Relaxed crystal structures

SrFe2As2 (I4/mmm), relaxed in PBE:
{"group": "I4/mmm", "cell": {"a": 3.945, "c": 12.174}, "sites": [["Sr", "2a", 0, 0, 0], ["Fe", "4d", 0, 0.5, 0.25], ["As", "4e", 0, 0, 0.3582]]}

SrFe2As2 (P2/c), relaxed in r2SCAN:
{"group": "P2/c", "cell": {"a": 7.395, "b": 4.066, "c": 7.022, "beta": 91.56}, "sites": [["Sr", "2e", 0, 0.232, 0.25], ["Fe", "4g", 0.3968, 0.2308, 0.592], ["As", "4g", 0.2762, 0.2713, 0.9253]]}

LiSrFeAs2 (P3m1), relaxed in r2SCAN:
{"group": "P3m1", "cell": {"a": 4.215, "c": 7.212}, "sites": [["Sr", "1a", 0, 0, 0], ["Fe", "1b", "1/3", "2/3", 0.5934], ["Li", "1c", "2/3", "1/3", 0.361], ["As", "1b", "1/3", "2/3", 0.2666], ["As", "1c", "2/3", "1/3", 0.707]]}

SrMnFeAs2 (P-3m1), relaxed in r2SCAN:
{"group": "P-3m1", "cell": {"a": 4.17, "c": 14.672}, "sites": [["Sr", "1a", 0, 0, 0], ["Sr", "1b", 0, 0, 0.5], ["As", "2d", "1/3", "2/3", 0.1367], ["Mn", "2d", "1/3", "2/3", 0.3052], ["Fe", "2d", "1/3", "2/3", 0.8051], ["As", "2d", "1/3", "2/3", 0.6375]]}

Sr2Mn3FeAs4 (Cm), relaxed in r2SCAN:
{"group": "Cm", "cell": {"a": 7.287, "b": 4.245, "c": 14.66, "beta": 90.78}, "sites": [["Sr", "2a", 0, 0, 0], ["Sr", "2a", 0.0209, 0, 0.5033], ["Mn", "2a", 0.335, 0, 0.1918], ["Mn", "2a", 0.3587, 0, 0.6961], ["Mn", "2a", 0.6849, 0, 0.3114], ["Fe", "2a", 0.6695, 0, 0.8073], ["As", "2a", 0.329, 0, 0.8646], ["As", "2a", 0.3497, 0, 0.3669], ["As", "2a", 0.6706, 0, 0.1364], ["As", "2a", 0.6918, 0, 0.6399]]}

CaMgFeAs2 (P3m1), relaxed in r2SCAN:
{"group": "P3m1", "cell": {"a": 4.222, "c": 7.038}, "sites": [["Ca", "1a", 0, 0, 0], ["Fe", "1b", "1/3", "2/3", 0.6336], ["Mg", "1c", "2/3", "1/3", 0.3769], ["As", "1b", "1/3", "2/3", 0.2598], ["As", "1c", "2/3", "1/3", 0.7465]]}

NaMgFeAs2 (P3m1), relaxed in r2SCAN:
{"group": "P3m1", "cell": {"a": 4.215, "c": 7.172}, "sites": [["Na", "1a", 0, 0, 0], ["Fe", "1b", "1/3", "2/3", 0.6171], ["Mg", "1c", "2/3", "1/3", 0.3613], ["As", "1b", "1/3", "2/3", 0.2711], ["As", "1c", "2/3", "1/3", 0.7267]]}

Ca2Mg3FeAs4 (P3m1), relaxed in r2SCAN:
{"group": "P3m1", "cell": {"a": 4.288, "c": 14.146}, "sites": [["Ca", "1a", 0, 0, 0], ["Ca", "1a", 0, 0, 0.4932], ["As", "1b", "1/3", "2/3", 0.1284], ["Mg", "1c", "2/3", "1/3", 0.1852], ["Fe", "1b", "1/3", "2/3", 0.3134], ["As", "1c", "2/3", "1/3", 0.3688], ["As", "1b", "1/3", "2/3", 0.6212], ["Mg", "1c", "2/3", "1/3", 0.6796], ["Mg", "1b", "1/3", "2/3", 0.8141], ["As", "1c", "2/3", "1/3", 0.8737]]}

Sr2FeZn3As4 (P3m1), relaxed in r2SCAN:
{"group": "P3m1", "cell": {"a": 4.193, "c": 14.528}, "sites": [["Sr", "1a", 0, 0, 0], ["Sr", "1a", 0, 0, 0.4982], ["As", "1b", "1/3", "2/3", 0.1385], ["Zn", "1c", "2/3", "1/3", 0.1889], ["Fe", "1b", "1/3", "2/3", 0.3117], ["As", "1c", "2/3", "1/3", 0.361], ["As", "1b", "1/3", "2/3", 0.6363], ["Zn", "1c", "2/3", "1/3", 0.6852], ["Zn", "1b", "1/3", "2/3", 0.8141], ["As", "1c", "2/3", "1/3", 0.8648]]}

Sr2Mn3FeAs4 (P3m1), relaxed in PBE:
{"group": "P3m1", "cell": {"a": 4.173, "c": 14.503}, "sites": [["Sr", "1a", 0, 0, 0], ["Sr", "1a", 0, 0, 0.4954], ["Mn", "1b", "1/3", "2/3", 0.1944], ["Mn", "1b", "1/3", "2/3", 0.6936], ["Mn", "1c", "2/3", "1/3", 0.8042], ["Fe", "1c", "2/3", "1/3", 0.3071], ["As", "1b", "1/3", "2/3", 0.3574], ["As", "1b", "1/3", "2/3", 0.8616], ["As", "1c", "2/3", "1/3", 0.1418], ["As", "1c", "2/3", "1/3", 0.6364]]}
